Relaxed structures from a DFT study of the etch step (*N)2(*NH)SiF + HF(g) → (*N)2SiF2···*NH2 (HF adding across the Si-N back bond (to *NH)) on β-Si3N4(0001) with 6.0 NH2 and 6.0 NH per nm²

They can include metastable forms and reference structures, such as a clean host or a free molecule. Learned potentials proposed many of the starting structures, and made any amorphous part.

A slab (F2H44N68Si45), relaxed in r2SCAN+rVV10 with the first 60 atoms held:
159
Lattice="13.1581 0 0 -6.5791 11.3953 0 0 0 25" pbc="T T F"
H 10.907 0.976 6
H 6.859 1.361 6
H 1.971 1.461 6
H 4.328 4.775 6
H 0.28 5.159 6
H 8.55 5.26 6
H -2.251 8.573 6
H 6.859 8.958 6
H 1.971 9.058 6
H 4.546 1.866 6.36
H -0.657 2.727 6.36
H 9.269 3.005 6.359
H -2.033 5.664 6.36
H 5.922 6.525 6.36
H 2.689 6.803 6.359
H 4.546 9.463 6.36
H -0.657 10.323 6.36
H -3.89 10.602 6.359
N 8.772 0 7.197
Si 10.487 0.212 7.197
Si 7.731 1.379 7.197
Si 1.52 2.207 7.197
N -0.203 2.392 7.197
N 4.609 2.426 7.197
N 8.752 2.779 7.197
N 2.193 3.798 7.197
Si 3.908 4.011 7.197
Si 1.152 5.177 7.197
Si 8.099 6.006 7.197
N -1.97 6.225 7.197
N 6.376 6.191 7.197
N 2.173 6.577 7.197
N -4.386 7.597 7.197
Si -2.672 7.809 7.197
Si 7.731 8.975 7.197
Si 1.52 9.804 7.197
N -0.203 9.989 7.197
N 4.609 10.023 7.197
N -4.406 10.375 7.197
N 4.386 0 8.649
N 10.985 1.02 8.649
N 1.97 1.372 8.649
N 6.783 1.406 8.649
Si 5.059 1.591 8.649
Si -1.152 2.42 8.649
Si 9.251 3.586 8.649
N -2.193 3.799 8.649
N 4.406 4.818 8.649
N 0.203 5.205 8.649
N 8.549 5.171 8.649
Si -1.52 5.389 8.649
Si 5.427 6.218 8.649
Si 2.672 7.384 8.649
N 4.386 7.597 8.649
N -2.173 8.617 8.649
N 1.97 8.969 8.649
N 6.782 9.003 8.649
Si 5.059 9.188 8.649
Si -1.152 10.017 8.649
Si -3.908 11.183 8.649
N 8.773 0.001 10.13
Si 10.493 0.199 10.102
Si 7.74 1.391 10.102
Si 1.507 2.216 10.085
N -0.218 2.39 10.098
N 4.615 2.414 10.096
N 8.762 2.793 10.096
N 2.192 3.803 10.122
Si 3.914 4.002 10.102
Si 1.158 5.194 10.102
Si 8.085 6.006 10.102
N -1.961 6.211 10.095
N 6.36 6.188 10.095
N 2.18 6.593 10.096
N -4.386 7.596 10.127
Si -2.666 7.797 10.103
Si 7.737 8.983 10.103
Si 1.506 9.805 10.102
N -0.22 9.99 10.095
N 4.618 10.01 10.095
N -4.4 10.388 10.095
N 1.971 1.384 11.533
N 10.989 1.001 11.558
N 6.795 1.417 11.556
Si 5.076 1.584 11.553
Si -1.166 2.403 11.56
Si 9.248 3.605 11.559
N 4.409 4.802 11.556
N 0.215 5.218 11.557
N 8.535 5.178 11.557
Si -1.505 5.39 11.561
Si 5.417 6.207 11.559
Si 2.667 7.404 11.559
N 4.386 7.596 11.649
N -2.174 8.603 11.555
N 1.952 8.976 11.557
N 6.795 9.01 11.555
Si 5.077 9.183 11.557
Si -1.165 10.003 11.557
Si -3.912 11.191 11.556
N 4.385 0 11.652
N -2.188 3.798 11.658
Si 1.535 2.249 12.937
N -0.151 2.399 12.949
N 4.56 2.458 12.931
N 8.75 2.728 12.938
N 6.42 6.211 12.942
N -2.011 6.262 12.939
N 2.167 6.533 12.942
N -0.158 10.012 12.937
N 4.563 10.051 12.936
N -4.441 10.351 12.939
Si 10.474 0.225 13.024
Si 7.724 1.364 13.019
Si 3.902 4.035 13.025
Si 1.138 5.175 13.024
Si 8.118 6.014 13.021
Si -2.685 7.834 13.025
Si 7.717 8.971 13.026
Si 1.537 9.804 13.023
N 2.192 3.805 13.149
N 8.768 0 13.183
N -4.39 7.607 13.177
H 9.504 2.686 13.624
H -0.474 3.097 13.622
H -2.415 5.632 13.631
H 2.915 6.495 13.634
H 6.08 6.886 13.627
H 4.168 9.417 13.629
H -0.52 10.655 13.637
H 4.36 1.837 13.705
H -3.775 10.42 13.703
F 2.01 1.451 14.284
N 10.909 1.13 14.429
N 6.73 1.315 14.438
N 4.308 4.909 14.447
N 0.162 5.055 14.437
N 8.687 5.186 14.427
N -2.242 8.725 14.436
N 6.717 8.882 14.432
N 2.096 8.98 14.432
H 11.888 1.318 14.586
H 6.181 2.136 14.647
H 8.376 4.236 14.567
H 5.276 5.135 14.617
H -0.503 5.787 14.633
H 1.782 8.033 14.588
H -1.259 8.886 14.599
H 6.084 9.654 14.587
H 10.452 0.833 15.279
H 7.227 1.01 15.264
H 3.83 4.6 15.284
H 0.654 4.75 15.268
H 8.635 5.721 15.282
H -2.708 8.427 15.281
H 7.225 8.661 15.277
H 2.071 9.523 15.283
H 2.18 2.531 15.574
F 2.258 3.153 16.273

A slab (F2H44N68Si45), relaxed in r2SCAN+rVV10 with the first 60 atoms held:
159
Lattice="13.1581 0 0 -6.5791 11.3953 0 0 0 25" pbc="T T F"
H 10.907 0.976 6
H 6.859 1.361 6
H 1.971 1.461 6
H 4.328 4.775 6
H 0.28 5.159 6
H 8.55 5.26 6
H -2.251 8.573 6
H 6.859 8.958 6
H 1.971 9.058 6
H 4.546 1.866 6.36
H -0.657 2.727 6.36
H 9.269 3.005 6.359
H -2.033 5.664 6.36
H 5.922 6.525 6.36
H 2.689 6.803 6.359
H 4.546 9.463 6.36
H -0.657 10.323 6.36
H -3.89 10.602 6.359
N 8.772 0 7.197
Si 10.487 0.212 7.197
Si 7.731 1.379 7.197
Si 1.52 2.207 7.197
N -0.203 2.392 7.197
N 4.609 2.426 7.197
N 8.752 2.779 7.197
N 2.193 3.798 7.197
Si 3.908 4.011 7.197
Si 1.152 5.177 7.197
Si 8.099 6.006 7.197
N -1.97 6.225 7.197
N 6.376 6.191 7.197
N 2.173 6.577 7.197
N -4.386 7.597 7.197
Si -2.672 7.809 7.197
Si 7.731 8.975 7.197
Si 1.52 9.804 7.197
N -0.203 9.989 7.197
N 4.609 10.023 7.197
N -4.406 10.375 7.197
N 4.386 0 8.649
N 10.985 1.02 8.649
N 1.97 1.372 8.649
N 6.783 1.406 8.649
Si 5.059 1.591 8.649
Si -1.152 2.42 8.649
Si 9.251 3.586 8.649
N -2.193 3.799 8.649
N 4.406 4.818 8.649
N 0.203 5.205 8.649
N 8.549 5.171 8.649
Si -1.52 5.389 8.649
Si 5.427 6.218 8.649
Si 2.672 7.384 8.649
N 4.386 7.597 8.649
N -2.173 8.617 8.649
N 1.97 8.969 8.649
N 6.782 9.003 8.649
Si 5.059 9.188 8.649
Si -1.152 10.017 8.649
Si -3.908 11.183 8.649
N 8.772 0.001 10.13
Si 10.493 0.199 10.103
Si 7.74 1.391 10.102
Si 1.507 2.217 10.083
N -0.218 2.39 10.098
N 4.616 2.414 10.096
N 8.762 2.793 10.096
N 2.192 3.803 10.125
Si 3.914 4.002 10.102
Si 1.157 5.195 10.103
Si 8.085 6.006 10.103
N -1.96 6.211 10.095
N 6.359 6.187 10.096
N 2.18 6.593 10.096
N -4.386 7.595 10.128
Si -2.666 7.796 10.103
Si 7.736 8.983 10.102
Si 1.506 9.806 10.102
N -0.219 9.99 10.095
N 4.617 10.01 10.095
N -4.401 10.388 10.094
N 1.974 1.385 11.53
N 10.988 1.001 11.559
N 6.795 1.418 11.556
Si 5.076 1.584 11.553
Si -1.166 2.402 11.56
Si 9.249 3.604 11.559
N 4.406 4.801 11.559
N 0.217 5.216 11.558
N 8.535 5.177 11.557
Si -1.503 5.389 11.561
Si 5.416 6.207 11.56
Si 2.665 7.404 11.559
N -2.174 8.604 11.554
N 1.953 8.977 11.556
N 6.793 9.008 11.554
Si 5.076 9.184 11.558
Si -1.164 10.003 11.557
Si -3.911 11.191 11.554
N 4.386 0 11.652
N -2.187 3.797 11.659
N 4.384 7.596 11.652
Si 1.538 2.246 12.935
N -0.148 2.392 12.948
N 4.555 2.457 12.931
N 8.75 2.729 12.938
N 6.421 6.212 12.942
N -2.016 6.264 12.935
N 2.161 6.532 12.94
N -0.156 10.012 12.936
N 4.567 10.054 12.938
N -4.438 10.347 12.934
Si 10.479 0.228 13.029
Si 7.725 1.364 13.018
Si 3.897 4.033 13.026
Si 1.132 5.174 13.033
Si 8.119 6.013 13.021
Si -2.687 7.836 13.023
Si 7.716 8.97 13.024
Si 1.538 9.805 13.023
N 8.771 0.001 13.183
N 2.189 3.804 13.169
N -4.391 7.606 13.178
H 9.507 2.682 13.621
H -0.485 3.07 13.632
H -2.417 5.633 13.628
H 2.901 6.511 13.64
H 6.084 6.894 13.622
H 4.178 9.42 13.634
H -0.519 10.654 13.637
H 4.344 1.835 13.702
H -3.774 10.416 13.699
F 2.009 1.412 14.262
N 10.897 1.134 14.436
N 6.73 1.314 14.436
N 4.324 4.915 14.44
N 0.153 5.075 14.433
N 8.687 5.185 14.426
N -2.243 8.726 14.435
N 6.718 8.883 14.432
N 2.094 8.979 14.433
H 11.862 1.34 14.645
H 6.178 2.136 14.639
H 8.383 4.233 14.566
H 5.293 5.145 14.597
H -0.536 5.778 14.643
H 1.764 8.04 14.596
H -1.259 8.883 14.597
H 6.091 9.657 14.597
H 0.494 4.584 15.245
H 10.395 0.875 15.273
H 7.227 1.015 15.264
H 3.846 4.649 15.289
H 8.638 5.72 15.282
H -2.709 8.425 15.28
H 7.226 8.649 15.274
H 2.081 9.529 15.28
H 1.145 1.92 15.57
F 0.559 2.33 16.18

A slab (F2H44N68Si45), relaxed in r2SCAN+rVV10 with the first 60 atoms held:
159
Lattice="13.1581 0 0 -6.5791 11.3953 0 0 0 25" pbc="T T F"
H 10.907 0.976 6
H 6.859 1.361 6
H 1.971 1.461 6
H 4.328 4.775 6
H 0.28 5.159 6
H 8.55 5.26 6
H -2.251 8.573 6
H 6.859 8.958 6
H 1.971 9.058 6
H 4.546 1.866 6.36
H -0.657 2.727 6.36
H 9.269 3.005 6.359
H -2.033 5.664 6.36
H 5.922 6.525 6.36
H 2.689 6.803 6.359
H 4.546 9.463 6.36
H -0.657 10.323 6.36
H -3.89 10.602 6.359
N 8.772 0 7.197
Si 10.487 0.212 7.197
Si 7.731 1.379 7.197
Si 1.52 2.207 7.197
N -0.203 2.392 7.197
N 4.609 2.426 7.197
N 8.752 2.779 7.197
N 2.193 3.798 7.197
Si 3.908 4.011 7.197
Si 1.152 5.177 7.197
Si 8.099 6.006 7.197
N -1.97 6.225 7.197
N 6.376 6.191 7.197
N 2.173 6.577 7.197
N -4.386 7.597 7.197
Si -2.672 7.809 7.197
Si 7.731 8.975 7.197
Si 1.52 9.804 7.197
N -0.203 9.989 7.197
N 4.609 10.023 7.197
N -4.406 10.375 7.197
N 4.386 0 8.649
N 10.985 1.02 8.649
N 1.97 1.372 8.649
N 6.783 1.406 8.649
Si 5.059 1.591 8.649
Si -1.152 2.42 8.649
Si 9.251 3.586 8.649
N -2.193 3.799 8.649
N 4.406 4.818 8.649
N 0.203 5.205 8.649
N 8.549 5.171 8.649
Si -1.52 5.389 8.649
Si 5.427 6.218 8.649
Si 2.672 7.384 8.649
N 4.386 7.597 8.649
N -2.173 8.617 8.649
N 1.97 8.969 8.649
N 6.782 9.003 8.649
Si 5.059 9.188 8.649
Si -1.152 10.017 8.649
Si -3.908 11.183 8.649
N 8.771 0.001 10.127
Si 10.492 0.2 10.103
Si 7.739 1.391 10.101
Si 1.507 2.216 10.084
N -0.218 2.389 10.1
N 4.615 2.414 10.096
N 8.762 2.793 10.096
N 2.192 3.804 10.125
Si 3.914 4.002 10.102
Si 1.158 5.194 10.102
Si 8.086 6.005 10.102
N -1.96 6.21 10.096
N 6.36 6.187 10.095
N 2.18 6.593 10.097
N -4.386 7.595 10.126
Si -2.666 7.796 10.102
Si 7.737 8.983 10.103
Si 1.506 9.806 10.102
N -0.22 9.99 10.095
N 4.618 10.01 10.095
N -4.401 10.389 10.095
N 1.975 1.388 11.531
N 10.983 1.002 11.558
N 6.793 1.419 11.554
Si 5.074 1.583 11.553
Si -1.164 2.398 11.564
Si 9.249 3.602 11.559
N 4.409 4.802 11.558
N 0.216 5.215 11.557
N 8.536 5.176 11.556
Si -1.505 5.387 11.561
Si 5.417 6.209 11.559
Si 2.668 7.406 11.558
N -2.174 8.603 11.554
N 1.952 8.976 11.555
N 6.795 9.008 11.553
Si 5.078 9.187 11.559
Si -1.164 10.002 11.557
Si -3.914 11.193 11.557
N -2.186 3.794 11.661
N 4.386 7.599 11.651
N -2.195 11.394 11.654
Si 1.541 2.249 12.941
N 4.556 2.457 12.931
N 8.749 2.728 12.939
N 6.421 6.213 12.942
N -2.013 6.26 12.938
N 2.167 6.532 12.94
N -0.158 10.009 12.937
N 4.575 10.061 12.937
N -4.442 10.35 12.941
Si 10.474 0.228 13.028
Si 7.723 1.363 13.016
N -0.145 2.378 12.954
Si 3.901 4.034 13.024
Si 1.137 5.175 13.024
Si 8.119 6.013 13.019
Si -2.686 7.833 13.022
Si 7.714 8.968 13.026
Si 1.538 9.804 13.022
N 8.766 0 13.174
N 2.193 3.807 13.17
N -4.389 7.604 13.173
H 9.505 2.681 13.622
H -2.423 5.63 13.626
H 2.911 6.506 13.635
H 6.087 6.9 13.619
H -0.517 10.655 13.636
H 4.336 1.834 13.698
H -0.496 3.032 13.654
H 4.222 9.429 13.653
H -3.75 10.386 13.686
F 2.04 1.414 14.254
N 10.878 1.132 14.442
N 6.727 1.311 14.435
N 4.33 4.916 14.438
N 0.146 5.076 14.429
N 8.688 5.186 14.426
N -2.245 8.727 14.432
N 6.721 8.872 14.436
N 2.094 8.982 14.433
H 6.172 2.13 14.636
H 8.385 4.234 14.567
H 5.301 5.151 14.581
H -0.525 5.81 14.6
H 1.768 8.042 14.601
H -1.264 8.895 14.595
H 6.158 9.685 14.645
H 11.852 1.2 14.7
H 1.011 0.589 15.242
H 10.343 0.845 15.25
H 7.225 1.013 15.263
H 3.88 4.618 15.292
H 0.615 4.786 15.275
H 8.639 5.723 15.28
H -2.713 8.433 15.278
H 7.252 8.621 15.261
H 2.099 9.532 15.279
F 0.378 0.303 15.874
